Relaxed crystal structures

BeMoO4 (C2221), relaxed in r2SCAN:
{"group": "C222_1", "cell": {"a": 7.747, "b": 7.751, "c": 7.723}, "sites": [["Be", "4b", 0, 0.2328, 0.25], ["Mo", "4a", 0.267, 0, 0], ["O", "8c", 0.1365, 0.1125, 0.1478], ["O", "8c", 0.3984, 0.1469, 0.8872]]}

KGaMo2O8 (P-3), relaxed in r2SCAN:
{"group": "P-3", "cell": {"a": 5.559, "c": 7.143}, "sites": [["K", "1a", 0, 0, 0], ["Ga", "1b", 0, 0, 0.5], ["Mo", "2d", "1/3", "2/3", 0.2612], ["O", "2d", "1/3", "2/3", 0.0204], ["O", "6g", 0.2132, 0.893, 0.3372]]}

KGaMo2O8 (P-3m1), relaxed in r2SCAN:
{"group": "P-3m1", "cell": {"a": 5.638, "c": 7.058}, "sites": [["K", "1a", 0, 0, 0], ["Ga", "1b", 0, 0, 0.5], ["Mo", "2d", "1/3", "2/3", 0.2566], ["O", "2d", "1/3", "2/3", 0.0128], ["O", "6i", 0.1603, 0.8397, 0.3347]]}

CsGaMo2O8 (P-3), relaxed in r2SCAN:
{"group": "P-3", "cell": {"a": 5.463, "c": 8.313}, "sites": [["Cs", "1a", 0, 0, 0], ["Ga", "1b", 0, 0, 0.5], ["Mo", "2d", "1/3", "2/3", 0.299], ["O", "2d", "1/3", "2/3", 0.0916], ["O", "6g", 0.2455, 0.9247, 0.362]]}
